Relaxed structures from a DFT study of Zn on Ru's site at the top of the slip by 1/3[1-100] on (0001) in Ru (P63/mmc)

They can include metastable forms and reference structures, such as a clean host or a free molecule. Learned potentials proposed many of the starting structures, and made any amorphous part.

A guest at one site (Ru119Zn), relaxed in r2SCAN with the slip held:
120
Lattice="8.1128 -4.6839 0 0 9.3679 0 0 0.8743 21.4274" pbc="T T T"
Ru 5.409 -1.562 0.99
Ru 1.353 0.779 0.996
Ru 4.056 0.779 0.996
Ru 6.762 0.78 0.993
Ru 0 3.122 1.003
Ru 2.704 3.124 0.986
Ru 5.408 3.122 1.003
Ru 1.351 5.466 0.994
Ru 4.058 5.466 0.994
Ru 6.759 5.464 0.993
Ru 0 7.805 0.99
Ru 2.704 7.809 1.002
Ru 4.056 -0.781 3.138
Ru 6.764 -0.785 3.146
Ru 0.002 1.56 3.129
Ru 2.704 1.563 3.147
Ru 5.407 1.56 3.129
Ru 1.351 3.904 3.13
Ru 4.057 3.904 3.13
Ru 6.757 3.899 3.146
Ru -0.001 6.247 3.138
Ru 2.704 6.25 3.141
Ru 5.409 6.247 3.138
Ru 1.353 8.587 3.138
Ru 1.359 0.783 5.249
Ru 4.05 0.783 5.249
Ru 6.762 0.775 5.248
Ru 2.704 3.13 5.226
Ru 6.759 5.459 5.248
Ru 5.408 -1.56 5.252
Ru 0.014 3.117 5.268
Ru 5.395 3.117 5.268
Ru 1.351 5.465 5.251
Ru 4.057 5.465 5.251
Ru 0 7.808 5.252
Ru 2.704 7.816 5.265
Ru 8.11 1.562 7.339
Ru 2.704 6.24 7.347
Ru 5.411 6.246 7.339
Ru 8.054 -3.132 7.353
Ru 4.071 -0.801 7.395
Ru 6.765 -0.788 7.363
Zn 2.704 1.567 7.422
Ru 5.468 1.552 7.353
Ru 1.328 3.939 7.385
Ru 4.081 3.939 7.385
Ru 6.756 3.896 7.363
Ru 1.338 8.567 7.395
Ru 2.704 3.978 9.649
Ru 6.754 -3.025 9.67
Ru 2.704 -0.697 9.668
Ru 5.413 -0.682 9.677
Ru 8.11 -0.694 9.67
Ru 1.332 1.661 9.67
Ru 4.076 1.661 9.67
Ru 6.768 1.659 9.67
Ru 5.411 3.99 9.67
Ru 8.108 4.002 9.677
Ru 1.346 6.345 9.659
Ru 4.062 6.345 9.659
Ru 5.408 -2.249 11.773
Ru 1.354 0.093 11.774
Ru 4.054 0.093 11.774
Ru 6.763 0.094 11.778
Ru 0.005 2.434 11.759
Ru 2.704 2.435 11.76
Ru 5.404 2.434 11.759
Ru 1.355 4.78 11.767
Ru 4.053 4.78 11.767
Ru 6.759 4.777 11.778
Ru 0.001 7.119 11.773
Ru 2.704 7.122 11.761
Ru 6.761 -3.027 13.888
Ru 2.704 -0.688 13.891
Ru 5.408 -0.687 13.886
Ru 1.356 1.655 13.89
Ru 4.053 1.655 13.89
Ru 6.76 1.656 13.888
Ru 0.003 3.997 13.886
Ru 2.704 3.994 13.88
Ru 5.406 3.997 13.886
Ru 1.353 6.339 13.889
Ru 4.056 6.339 13.889
Ru 0.001 8.681 13.886
Ru 5.409 -2.248 16.034
Ru 1.352 0.093 16.035
Ru 4.057 0.093 16.035
Ru 6.761 0.092 16.033
Ru 0 2.437 16.029
Ru 2.704 2.437 16.038
Ru 5.409 2.437 16.029
Ru 1.352 4.777 16.034
Ru 4.057 4.777 16.034
Ru 6.76 4.776 16.033
Ru 0 7.119 16.034
Ru 2.704 7.12 16.032
Ru 6.761 -3.029 18.166
Ru 2.704 -0.686 18.167
Ru 5.408 -0.687 18.164
Ru 1.352 1.655 18.164
Ru 4.056 1.655 18.164
Ru 6.76 1.655 18.166
Ru 0.001 3.996 18.167
Ru 2.704 3.998 18.156
Ru 5.408 3.996 18.167
Ru 1.351 6.339 18.166
Ru 4.058 6.339 18.166
Ru 0 8.681 18.164
Ru 5.409 -2.248 20.288
Ru 1.353 0.094 20.288
Ru 4.056 0.094 20.288
Ru 6.763 0.093 20.289
Ru 0.002 2.437 20.283
Ru 2.704 2.437 20.302
Ru 5.406 2.437 20.283
Ru 1.352 4.776 20.287
Ru 4.056 4.776 20.287
Ru 6.759 4.777 20.289
Ru 0 7.12 20.288
Ru 2.704 7.122 20.284

A guest at one site (Ru119Zn), relaxed in r2SCAN with the slip held:
120
Lattice="8.1128 -4.6839 0 0 9.3679 0 0 0.8743 21.4274" pbc="T T T"
Ru 5.406 -1.56 0.998
Ru 8.11 -1.555 0.988
Ru 1.352 0.78 1.01
Ru 4.062 0.779 0.986
Ru 6.759 0.781 0.992
Ru 2.707 3.129 0.988
Ru 5.411 3.124 0.998
Ru 8.109 3.118 0.987
Ru 1.352 5.462 1
Ru 4.058 5.465 0.992
Ru 6.755 5.463 0.986
Ru 2.709 7.802 0.987
Ru 8.112 -3.124 3.095
Ru 4.052 -0.782 3.144
Ru 6.759 -0.777 3.137
Ru 2.706 1.56 3.095
Ru 5.409 1.561 3.139
Ru 1.352 3.899 3.144
Ru 4.058 3.907 3.137
Ru 6.766 3.902 3.144
Ru 0 6.244 3.137
Ru 2.704 6.244 3.137
Ru 5.408 6.245 3.139
Ru 1.352 8.592 3.101
Ru 5.412 -1.565 5.256
Ru 8.11 -1.552 5.262
Zn 1.352 0.807 5.261
Ru 4.059 0.766 5.259
Ru 6.762 0.784 5.259
Ru 2.707 3.132 5.262
Ru 5.405 3.119 5.256
Ru 8.111 3.115 5.265
Ru 1.352 5.463 5.256
Ru 4.055 5.468 5.259
Ru 6.758 5.45 5.259
Ru 2.706 7.799 5.265
Ru 8.071 -3.129 7.408
Ru 4.06 -0.797 7.354
Ru 6.763 -0.77 7.357
Ru 2.747 1.555 7.408
Ru 5.402 1.553 7.36
Ru 1.352 3.902 7.354
Ru 4.055 3.913 7.357
Ru 6.757 3.887 7.354
Ru 0.014 6.241 7.365
Ru 2.69 6.241 7.365
Ru 5.416 6.237 7.36
Ru 1.352 8.64 7.412
Ru 6.769 -3.021 9.655
Ru 2.72 -0.698 9.678
Ru 5.404 -0.682 9.664
Ru 1.352 1.637 9.656
Ru 4.048 1.663 9.655
Ru 6.761 1.654 9.669
Ru 0.006 4 9.668
Ru 2.698 4 9.668
Ru 5.413 4.001 9.664
Ru 8.097 3.986 9.678
Ru 1.352 6.349 9.669
Ru 4.056 6.338 9.669
Ru 5.406 -2.248 11.774
Ru 1.352 0.092 11.77
Ru 4.057 0.099 11.766
Ru 6.762 0.091 11.766
Ru 0.003 2.436 11.772
Ru 2.701 2.436 11.772
Ru 5.411 2.436 11.774
Ru 8.11 2.433 11.774
Ru 1.352 4.778 11.768
Ru 4.055 4.775 11.766
Ru 6.76 4.783 11.766
Ru 2.707 7.117 11.774
Ru 6.762 -3.028 13.887
Ru 2.705 -0.686 13.891
Ru 5.407 -0.685 13.887
Ru 1.352 1.652 13.893
Ru 4.055 1.656 13.887
Ru 6.759 1.653 13.888
Ru 0.001 3.998 13.888
Ru 2.703 3.998 13.888
Ru 5.41 3.999 13.887
Ru 8.112 3.998 13.891
Ru 1.352 6.338 13.891
Ru 4.058 6.337 13.888
Ru 5.409 -2.249 16.034
Ru 1.352 0.092 16.031
Ru 4.057 0.094 16.034
Ru 6.76 0.093 16.031
Ru 0 2.436 16.03
Ru 2.704 2.436 16.03
Ru 5.408 2.435 16.034
Ru 8.111 2.436 16.035
Ru 1.352 4.778 16.034
Ru 4.057 4.777 16.031
Ru 6.76 4.778 16.034
Ru 2.706 7.12 16.035
Ru 6.764 -3.03 18.161
Ru 2.703 -0.686 18.162
Ru 5.407 -0.686 18.167
Ru 1.352 1.655 18.172
Ru 4.053 1.654 18.161
Ru 6.76 1.655 18.167
Ru 0 3.996 18.16
Ru 2.704 3.996 18.16
Ru 5.41 3.998 18.167
Ru 1.352 6.337 18.165
Ru 4.057 6.339 18.167
Ru 0.001 8.682 18.162
Ru 5.409 -2.249 20.286
Ru 1.352 0.093 20.292
Ru 4.054 0.095 20.295
Ru 6.761 0.094 20.285
Ru 0.001 2.437 20.29
Ru 2.703 2.437 20.29
Ru 5.408 2.435 20.286
Ru 1.352 4.776 20.296
Ru 4.056 4.778 20.285
Ru 6.763 4.779 20.295
Ru -0.001 7.119 20.285
Ru 2.705 7.119 20.285

A guest at one site (Ru119Zn), relaxed in r2SCAN with the slip held:
120
Lattice="8.1128 -4.6839 0 0 9.3679 0 0 0.8743 21.4274" pbc="T T T"
Ru 5.411 -1.562 0.992
Ru 1.35 0.779 0.956
Ru 4.059 0.779 0.956
Ru 6.761 0.779 0.99
Ru 0.003 3.12 1
Ru 2.704 3.126 0.961
Ru 5.406 3.12 1
Ru 8.111 3.122 0.992
Ru 1.353 5.467 0.991
Ru 4.056 5.467 0.991
Ru 6.76 5.463 0.99
Ru 2.704 7.809 0.998
Ru 8.096 -3.117 3.14
Ru 4.061 -0.795 3.14
Ru 6.759 -0.78 3.141
Zn 2.704 1.556 3.114
Ru 5.425 1.567 3.14
Ru 1.34 3.915 3.139
Ru 4.069 3.915 3.139
Ru 6.762 3.904 3.141
Ru 0 6.245 3.14
Ru 2.704 6.245 3.137
Ru 5.409 6.245 3.14
Ru 1.348 8.573 3.14
Ru 5.412 -1.564 5.262
Ru 1.361 0.784 5.292
Ru 4.048 0.784 5.292
Ru 6.762 0.777 5.262
Ru 0.005 3.122 5.256
Ru 2.704 3.112 5.288
Ru 5.404 3.122 5.256
Ru 8.109 3.12 5.262
Ru 1.355 5.471 5.259
Ru 4.053 5.471 5.259
Ru 6.759 5.46 5.262
Ru 2.704 7.812 5.253
Ru 8.104 -3.125 7.37
Ru 4.069 -0.783 7.372
Ru 6.756 -0.787 7.356
Ru 2.704 1.566 7.361
Ru 5.418 1.559 7.37
Ru 8.111 1.555 7.362
Ru 1.361 3.916 7.368
Ru 4.048 3.916 7.368
Ru 6.765 3.897 7.356
Ru 5.411 6.239 7.362
Ru 2.704 6.252 7.356
Ru 1.339 8.585 7.372
Ru 6.754 -3.025 9.673
Ru 2.704 -0.693 9.664
Ru 5.412 -0.679 9.668
Ru 1.355 1.653 9.671
Ru 4.053 1.653 9.671
Ru 6.768 1.659 9.673
Ru 0 3.99 9.667
Ru 2.704 3.989 9.661
Ru 5.409 3.99 9.667
Ru 8.11 4.005 9.668
Ru 1.347 6.342 9.664
Ru 4.061 6.342 9.664
Ru 5.408 -2.247 11.771
Ru 1.354 0.093 11.772
Ru 4.055 0.093 11.772
Ru 6.763 0.094 11.773
Ru 0.001 2.435 11.772
Ru 2.704 2.437 11.774
Ru 5.407 2.435 11.772
Ru 1.352 4.777 11.767
Ru 4.056 4.777 11.767
Ru 6.758 4.778 11.773
Ru 0.001 7.121 11.771
Ru 2.704 7.119 11.77
Ru 6.761 -3.029 13.888
Ru 2.704 -0.688 13.889
Ru 5.409 -0.687 13.888
Ru 1.352 1.654 13.887
Ru 4.056 1.654 13.887
Ru 6.761 1.655 13.888
Ru 0.002 3.997 13.888
Ru 2.704 3.999 13.883
Ru 5.407 3.997 13.888
Ru 1.352 6.338 13.888
Ru 4.057 6.338 13.888
Ru 0 8.681 13.888
Ru 5.409 -2.248 16.033
Ru 1.352 0.094 16.03
Ru 4.057 0.094 16.03
Ru 6.762 0.093 16.034
Ru 0.002 2.436 16.029
Ru 2.704 2.435 16.042
Ru 5.407 2.436 16.029
Ru 1.353 4.777 16.028
Ru 4.056 4.777 16.028
Ru 6.759 4.777 16.034
Ru 0 7.119 16.033
Ru 2.704 7.121 16.032
Ru 6.76 -3.029 18.164
Ru 2.704 -0.685 18.169
Ru 5.409 -0.687 18.164
Ru 1.352 1.654 18.164
Ru 4.057 1.654 18.164
Ru 6.761 1.655 18.164
Ru 0.002 3.996 18.17
Ru 2.704 3.998 18.162
Ru 5.406 3.996 18.17
Ru 1.352 6.339 18.164
Ru 4.057 6.339 18.164
Ru 0 8.681 18.164
Ru 5.408 -2.248 20.285
Ru 8.109 -2.247 20.282
Ru 1.352 0.09 20.284
Ru 4.057 0.09 20.284
Ru 6.763 0.092 20.293
Ru 2.704 2.437 20.299
Ru 5.412 2.437 20.282
Ru 1.349 4.78 20.283
Ru 4.059 4.78 20.283
Ru 6.758 4.776 20.293
Ru 0 7.12 20.285
Ru 2.704 7.122 20.291

A guest at one site (Ru119Zn), relaxed in r2SCAN with the slip held:
120
Lattice="8.1128 -4.6839 0 0 9.3679 0 0 0.8743 21.4274" pbc="T T T"
Ru 5.409 -1.562 0.994
Ru 8.11 -1.542 0.993
Zn 1.352 0.78 1
Ru 4.077 0.775 0.994
Ru 6.761 0.781 0.994
Ru 2.707 3.142 0.993
Ru 5.408 3.122 0.994
Ru 8.099 3.109 0.994
Ru 1.352 5.467 0.995
Ru 4.056 5.465 0.994
Ru 6.74 5.458 0.994
Ru 2.718 7.793 0.994
Ru 4.05 -0.776 3.138
Ru 6.757 -0.781 3.142
Ru 5.411 1.563 3.143
Ru 1.352 3.899 3.138
Ru 4.06 3.903 3.142
Ru 6.767 3.908 3.138
Ru -0.001 6.244 3.144
Ru 2.705 6.244 3.144
Ru 5.407 6.247 3.143
Ru 0.001 1.562 3.172
Ru 2.703 1.562 3.172
Ru 1.352 8.583 3.173
Ru 5.406 -1.559 5.253
Ru 8.111 -1.557 5.26
Ru 1.352 0.78 5.259
Ru 4.056 0.779 5.265
Ru 6.76 0.779 5.261
Ru 2.706 3.127 5.26
Ru 5.411 3.125 5.253
Ru 8.11 3.119 5.267
Ru 1.352 5.464 5.251
Ru 4.057 5.463 5.261
Ru 6.761 5.463 5.265
Ru 2.707 7.803 5.267
Ru 1.352 3.9 7.348
Ru 8.11 -3.114 7.368
Ru 4.05 -0.777 7.359
Ru 6.759 -0.782 7.363
Ru 2.708 1.57 7.368
Ru 5.411 1.559 7.362
Ru 4.058 3.902 7.363
Ru 6.767 3.907 7.359
Ru 0.001 6.239 7.367
Ru 2.703 6.239 7.367
Ru 5.406 6.243 7.362
Ru 1.352 8.587 7.369
Ru 6.759 -3.03 9.666
Ru 2.704 -0.687 9.671
Ru 5.41 -0.687 9.664
Ru 1.352 1.646 9.67
Ru 4.058 1.654 9.666
Ru 6.761 1.658 9.669
Ru 0 3.997 9.662
Ru 2.704 3.997 9.662
Ru 5.408 3.997 9.664
Ru 1.352 6.343 9.667
Ru 4.056 6.342 9.669
Ru 0 8.681 9.671
Ru 5.409 -2.248 11.769
Ru 1.352 0.093 11.77
Ru 4.057 0.093 11.77
Ru 6.762 0.093 11.767
Ru 0.001 2.437 11.765
Ru 2.704 2.437 11.765
Ru 5.408 2.436 11.769
Ru 1.352 4.778 11.768
Ru 4.055 4.777 11.767
Ru 6.76 4.777 11.77
Ru 0 7.119 11.771
Ru 2.705 7.119 11.771
Ru 6.763 -3.03 13.883
Ru 2.705 -0.686 13.884
Ru 5.407 -0.686 13.887
Ru 1.352 1.656 13.899
Ru 4.054 1.654 13.883
Ru 6.76 1.655 13.887
Ru 0.002 3.996 13.882
Ru 2.702 3.996 13.882
Ru 5.41 3.998 13.887
Ru 1.352 6.337 13.886
Ru 4.057 6.339 13.887
Ru -0.001 8.682 13.884
Ru 5.408 -2.249 16.03
Ru 1.352 0.091 16.03
Ru 4.055 0.095 16.04
Ru 6.76 0.094 16.03
Ru 0 2.437 16.031
Ru 2.705 2.437 16.031
Ru 5.409 2.435 16.03
Ru 1.352 4.778 16.038
Ru 4.057 4.778 16.03
Ru 6.762 4.779 16.04
Ru -0.001 7.118 16.031
Ru 2.705 7.118 16.031
Ru 6.758 -3.031 18.158
Ru 2.708 -0.69 18.16
Ru 5.406 -0.686 18.17
Ru 1.352 1.655 18.174
Ru 4.059 1.653 18.158
Ru 6.761 1.655 18.165
Ru -0.001 4.001 18.158
Ru 2.705 4.001 18.158
Ru 5.411 3.998 18.17
Ru 8.109 3.994 18.16
Ru 1.352 6.338 18.17
Ru 4.056 6.339 18.165
Ru 5.408 -2.246 20.285
Ru 1.352 0.093 20.257
Ru 4.052 0.096 20.295
Ru 6.758 0.094 20.285
Ru 0 2.436 20.257
Ru 2.705 2.436 20.257
Ru 5.409 2.438 20.285
Ru 1.352 4.773 20.291
Ru 4.06 4.778 20.285
Ru 6.766 4.78 20.295
Ru 0.002 7.117 20.284
Ru 2.703 7.117 20.284

A guest at one site (Ru119Zn), relaxed in r2SCAN with the slip held:
120
Lattice="8.1128 -4.6839 0 0 9.3679 0 0 0.8743 21.4274" pbc="T T T"
Ru 5.406 -1.559 0.99
Ru 8.11 -1.556 1.001
Ru 1.352 0.78 0.984
Ru 4.06 0.78 1.003
Ru 6.76 0.78 0.996
Ru 2.707 3.128 1.001
Ru 5.411 3.125 0.99
Ru 8.11 3.118 1.002
Ru 1.352 5.462 0.99
Ru 4.057 5.464 0.996
Ru 6.757 5.464 1.003
Ru 2.708 7.802 1.002
Ru 4.053 -0.781 3.135
Ru 6.76 -0.779 3.142
Ru 0.001 1.562 3.14
Ru 2.704 1.562 3.14
Ru 5.409 1.56 3.144
Ru 8.112 1.561 3.142
Ru 1.352 3.902 3.133
Ru 4.057 3.905 3.142
Ru 6.764 3.903 3.135
Ru 2.705 6.245 3.142
Ru 5.408 6.244 3.144
Ru 1.352 8.587 3.142
Ru 5.407 -1.56 5.257
Ru 8.111 -1.562 5.259
Ru 1.352 0.783 5.253
Ru 4.053 0.778 5.264
Ru 6.76 0.783 5.258
Ru 2.706 3.122 5.259
Ru 5.41 3.124 5.257
Ru 1.352 5.462 5.258
Ru 4.057 5.467 5.258
Ru 6.764 5.462 5.264
Ru 0.003 7.806 5.265
Ru 2.701 7.806 5.265
Ru 8.101 -3.117 7.366
Ru 4.056 -0.786 7.361
Ru 6.762 -0.777 7.36
Ru 2.716 1.567 7.366
Ru 5.4 1.56 7.362
Ru 1.352 3.9 7.355
Ru 4.056 3.906 7.36
Ru 6.761 3.898 7.361
Ru 0.007 6.24 7.363
Ru 2.697 6.24 7.363
Ru 5.417 6.244 7.362
Ru 1.352 8.597 7.373
Ru 6.76 -3.03 9.662
Ru 2.707 -0.686 9.663
Ru 5.405 -0.682 9.667
Ru 1.352 1.644 9.67
Ru 4.058 1.654 9.662
Ru 6.76 1.655 9.667
Ru 0.003 3.995 9.657
Ru 2.701 3.995 9.657
Ru 5.412 4.002 9.667
Ru 8.111 3.998 9.663
Ru 1.352 6.342 9.668
Ru 4.057 6.339 9.667
Ru 5.408 -2.248 11.767
Ru 1.352 0.09 11.772
Ru 4.056 0.095 11.774
Ru 6.762 0.092 11.765
Ru 0.002 2.435 11.767
Ru 2.703 2.435 11.767
Ru 5.409 2.436 11.767
Ru 1.352 4.779 11.77
Ru 4.055 4.776 11.765
Ru 6.761 4.779 11.774
Ru -0.001 7.12 11.769
Ru 2.705 7.12 11.769
Ru 6.757 -3.029 13.88
Ru 2.71 -0.69 13.883
Ru 5.407 -0.684 13.892
Ru 1.352 1.653 13.899
Ru 4.06 1.655 13.88
Ru 6.76 1.653 13.883
Ru 0 4.002 13.879
Ru 2.704 4.002 13.879
Ru 5.41 4 13.892
Ru 8.107 3.994 13.883
Ru 1.352 6.336 13.893
Ru 4.057 6.337 13.883
Ru 5.409 -2.248 16.031
Ru 8.11 -2.248 15.993
Ru 1.352 0.09 15.995
Ru 4.054 0.096 16.038
Ru 6.759 0.094 16.033
Ru 2.707 2.436 15.993
Ru 5.408 2.436 16.031
Ru 1.352 4.776 16.037
Ru 4.058 4.778 16.033
Ru 6.764 4.78 16.038
Ru 0 7.118 16.031
Ru 2.704 7.118 16.031
Ru 6.747 -3.034 18.166
Ru 2.715 -0.696 18.166
Ru 5.41 -0.688 18.166
Ru 8.112 -0.674 18.164
Ru 4.07 1.65 18.166
Zn 1.352 1.656 18.156
Ru 6.761 1.655 18.165
Ru 2.706 4.01 18.164
Ru 5.407 3.996 18.166
Ru 8.102 3.988 18.166
Ru 1.352 6.342 18.167
Ru 4.056 6.339 18.165
Ru 5.407 -2.247 20.293
Ru 1.352 0.096 20.325
Ru 4.053 0.096 20.284
Ru 6.759 0.095 20.291
Ru 0.001 2.435 20.326
Ru 2.703 2.435 20.326
Ru 5.41 2.437 20.293
Ru 1.352 4.773 20.284
Ru 4.058 4.779 20.291
Ru 6.764 4.78 20.284
Ru 0 7.116 20.292
Ru 2.704 7.116 20.292
